Relaxed structures: Pm-3m ScRh3(111) on Pm-3m YPd3(111)

1 cell of ScRh3(111) on 1 of YPd3(111), with [01-1] along [10-1]; the film is strained by +4.9% and +4.9% in the plane and −3.1% along its normal. The learned potential PET-MAD placed the film on the substrate, for up to three pairs of terminations. DFT then relaxed up to 6 Å on each side of the interface, with the rest of the substrate held and the rest of the film rigid, and the same atoms of each slab alone.

The interface (15 Pd, 18 Rh, 6 Sc and 5 Y atoms), relaxed in r2SCAN+rVV10:
44
Lattice="5.7742 0 0 -2.8871 5.0006 0 0 0 35.84" pbc="T T F"
Y 0.001 3.341 6.663
Pd 1.441 0.837 6.772
Pd 4.325 0.841 6.772
Pd 2.886 3.338 6.772
Y 5.77 0.002 9.072
Pd -1.433 2.512 9.052
Pd 1.431 2.51 9.053
Pd -0.003 4.99 9.053
Pd 0 1.667 11.409
Y 2.887 1.667 11.409
Pd -1.443 4.167 11.409
Pd 1.444 4.167 11.409
Y -0.002 3.333 13.746
Pd 1.442 0.834 13.758
Pd 4.327 0.833 13.758
Pd 2.884 3.331 13.758
Pd 2.884 0.015 16.114
Pd 1.457 2.488 16.114
Pd 4.313 2.49 16.113
Y 2.884 4.998 16.111
Sc 2.889 1.662 18.346
Rh 0.003 1.709 18.403
Rh -1.404 4.139 18.407
Rh 1.404 4.135 18.403
Rh 1.456 0.837 20.519
Rh 4.319 0.834 20.516
Sc 0.002 3.326 20.548
Rh 2.885 3.313 20.519
Rh 2.885 0.002 22.696
Rh 1.45 2.491 22.697
Rh 4.322 2.493 22.696
Sc 2.883 4.997 22.704
Rh 0.007 1.657 24.877
Sc 2.895 1.656 24.877
Rh -1.436 4.157 24.876
Rh 1.45 4.157 24.877
Sc 0.005 3.321 27.027
Rh 1.418 0.803 27.058
Rh 4.37 0.802 27.06
Rh 2.894 3.361 27.059
Rh -1.437 2.491 29.127
Rh 1.458 2.487 29.125
Rh 0.006 4.992 29.127
Sc -2.879 4.99 29.188

The strained slab of Pm-3m ScRh3(111) alone (18 Rh and 6 Sc atoms), relaxed in r2SCAN+rVV10:
24
Lattice="5.7742 0 0 -2.8871 5.0006 0 0 0 24" pbc="T T F"
Rh 0.001 1.675 6.643
Sc 2.889 1.657 6.624
Rh 1.429 4.149 6.643
Rh -1.442 4.157 6.644
Rh 1.467 0.847 8.731
Rh 4.294 0.846 8.729
Sc -0.01 3.331 8.73
Rh 2.879 3.293 8.73
Rh -1.444 2.503 10.893
Rh 1.427 2.501 10.893
Rh -0.01 4.986 10.893
Sc 2.879 4.997 10.926
Rh -0.002 1.659 13.086
Sc 2.885 1.659 13.085
Rh -1.445 4.159 13.085
Rh 1.44 4.16 13.086
Sc -0.005 3.324 15.235
Rh 1.408 0.806 15.266
Rh 4.36 0.805 15.269
Rh 2.884 3.363 15.267
Rh 1.449 2.489 17.333
Rh 4.327 2.494 17.336
Rh -0.004 4.995 17.336
Sc 2.886 4.993 17.396
